Relaxed point defects in Sc3Si2 (P63mc)

Each is one defect in a periodic cell, named by the atoms that it adds and removes. Nearby atoms may have rearranged, and its site needn't be the most stable one. Unless it was free, the lattice is the bulk crystal's, which may come from another functional.

One interstitial N atom (NSc60Si40), relaxed in r2SCAN with the lattice free:
101
Lattice="0 0 -11.739 -6.916 -11.9789 0 -6.916 11.9789 0" pbc="T T T"
Si -6.914 -7.166 -10.326
Sc -8.713 -5.033 -10.262
Sc -5.114 -5.033 -10.262
Si -9.661 -2.407 -10.326
Si -4.166 -2.407 -10.326
Sc -6.914 -1.916 -10.262
Si -6.914 0.869 -10.286
Sc -8.711 2.955 -10.305
Sc -5.117 2.955 -10.305
Si -9.618 5.554 -10.286
Si -4.209 5.554 -10.286
Sc -6.914 6.067 -10.305
Sc -6.914 -10.157 -10.15
Sc -12.251 -0.912 -10.15
Sc -1.576 -0.912 -10.15
Si -11.113 1.568 -10.23
Si -2.714 1.568 -10.23
Si -6.914 8.842 -10.23
Sc -9.162 -7.966 -8.81
Sc -4.666 -7.966 -8.81
Sc -11.478 -3.954 -8.81
Sc -2.349 -3.954 -8.81
Sc -9.23 -0.061 -8.81
Sc -4.597 -0.061 -8.81
N -13.83 -0.001 -8.799
Si -6.914 3.992 -8.805
Sc -12.251 0.911 -7.465
Sc -1.576 0.911 -7.465
Sc -6.914 10.155 -7.465
Si -9.661 2.406 -7.414
Si -4.166 2.406 -7.414
Si -6.914 7.165 -7.414
Si -6.914 -8.848 -7.313
Sc -6.914 -6.078 -7.344
Si -9.614 -5.553 -7.311
Si -4.213 -5.553 -7.311
Sc -8.719 -2.952 -7.344
Sc -5.109 -2.952 -7.344
Si -11.118 -1.566 -7.313
Si -2.709 -1.566 -7.313
Si -6.914 -0.875 -7.311
Sc -6.914 1.907 -7.33
Sc -8.719 5.035 -7.33
Sc -5.108 5.035 -7.33
Si -6.914 -3.994 -5.869
Sc -9.266 0.074 -5.877
Sc -4.561 0.074 -5.877
Sc -11.484 3.914 -5.877
Sc -2.344 3.914 -5.877
Sc -9.131 7.989 -5.877
Sc -4.696 7.989 -5.877
Si -6.914 -7.162 -4.464
Si -9.657 -2.41 -4.464
Si -4.17 -2.41 -4.464
Sc -6.914 -10.061 -4.411
Sc -8.718 -5.035 -4.395
Sc -5.11 -5.035 -4.395
Sc -6.914 -1.911 -4.395
Sc -12.168 -0.96 -4.411
Sc -1.659 -0.96 -4.411
Si -6.914 0.874 -4.404
Si -11.144 1.55 -4.353
Si -2.684 1.55 -4.353
Sc -8.722 2.948 -4.412
Sc -5.105 2.948 -4.412
Si -9.615 5.552 -4.404
Si -4.213 5.552 -4.404
Sc -6.914 6.081 -4.412
Si -6.914 8.877 -4.353
Sc -9.152 -7.983 -2.942
Sc -4.676 -7.983 -2.942
Sc -11.488 -3.937 -2.942
Sc -2.34 -3.937 -2.942
Sc -9.25 -0.061 -2.942
Sc -4.578 -0.061 -2.942
Si -6.914 3.992 -2.949
Sc -6.914 -6.08 -1.486
Si -9.618 -5.555 -1.46
Si -4.209 -5.555 -1.46
Sc -8.721 -2.95 -1.486
Sc -5.107 -2.95 -1.486
Si -6.914 -0.871 -1.46
Sc -12.17 0.958 -1.457
Sc -1.658 0.958 -1.457
Sc -6.914 1.917 -1.454
Si -9.66 2.407 -1.528
Si -4.168 2.407 -1.528
Sc -8.711 5.03 -1.454
Sc -5.117 5.03 -1.454
Si -6.914 7.163 -1.528
Sc -6.914 10.061 -1.457
Si -6.914 -8.878 -1.444
Si -11.144 -1.551 -1.444
Si -2.684 -1.551 -1.444
Si -6.914 -3.994 -0.01
Sc -9.264 0.046 -0.008
Sc -4.564 0.046 -0.008
Sc -11.506 3.93 -0.008
Sc -2.322 3.93 -0.008
Sc -9.156 8 -0.008
Sc -4.672 8 -0.008
